Relaxed point defects in AgAsSeNa4 (Imma)

Each is one defect in a periodic cell, named by the atoms that it adds and removes. Nearby atoms may have rearranged, and its site needn't be the most stable one. Unless it was free, the lattice is the bulk crystal's, which may come from another functional.

One Ag vacancy (Ag9As10Na40Se10, net moment 1 μB), relaxed in r2SCAN:
69
Lattice="8.2799 8.1024 -3.765 -8.2799 8.1024 -3.765 0 27.0079 0" pbc="T T T"
Ag 0 21.488 -7.519
Ag 0 26.972 -7.529
Ag 0 35.18 -7.507
Ag 0 40.745 -7.476
Se -4.136 31.065 -5.646
Se 4.136 31.065 -5.646
Se -4.138 36.462 -5.642
Se 4.138 36.462 -5.642
As 0 12.246 -5.4
As 0 17.493 -5.414
As 0 22.909 -5.405
As 0 28.345 -5.409
As 0 33.786 -5.39
Na -1.514 14.883 -4.755
Na 1.514 14.883 -4.755
Na -1.506 20.227 -4.782
Na 1.506 20.227 -4.782
Na -1.497 25.647 -4.79
Na 1.497 25.647 -4.79
Na -1.496 31.042 -4.794
Na 1.496 31.042 -4.794
Na -1.501 36.493 -4.785
Na 1.501 36.493 -4.785
Na -5.348 12.11 -4.672
Na 5.348 12.11 -4.672
Na -5.332 17.544 -4.69
Na 5.332 17.544 -4.69
Na -5.342 22.967 -4.666
Na 5.342 22.967 -4.666
Na -5.343 28.379 -4.665
Na 5.343 28.379 -4.665
Na -5.392 33.783 -4.685
Na 5.392 33.783 -4.685
Na -5.343 14.833 -2.865
Na 5.343 14.833 -2.865
Na -5.342 20.246 -2.864
Na 5.342 20.246 -2.864
Na -5.348 31.103 -2.858
Na 5.348 31.103 -2.858
Na -5.392 9.43 -2.845
Na 5.392 9.43 -2.845
Na -5.332 25.668 -2.84
Na 5.332 25.668 -2.84
Na -1.514 28.33 -2.775
Na 1.514 28.33 -2.775
Na -1.501 6.72 -2.745
Na 1.501 6.72 -2.745
Na -1.496 12.171 -2.736
Na 1.496 12.171 -2.736
Na -1.497 17.565 -2.741
Na 1.497 17.565 -2.741
Na -1.506 22.986 -2.748
Na 1.506 22.986 -2.748
As 0 9.426 -2.14
As 0 14.867 -2.121
As 0 20.303 -2.125
As 0 25.72 -2.117
As 0 30.967 -2.13
Se -4.138 6.75 -1.888
Se 4.138 6.75 -1.888
Se -4.136 12.148 -1.884
Se 4.136 12.148 -1.884
Se -4.14 17.555 -1.883
Se 4.14 17.555 -1.883
Ag 0 2.467 -0.055
Ag 0 8.033 -0.023
Ag 0 13.504 0
Ag 0 16.241 -0.001
Ag 0 21.724 -0.011
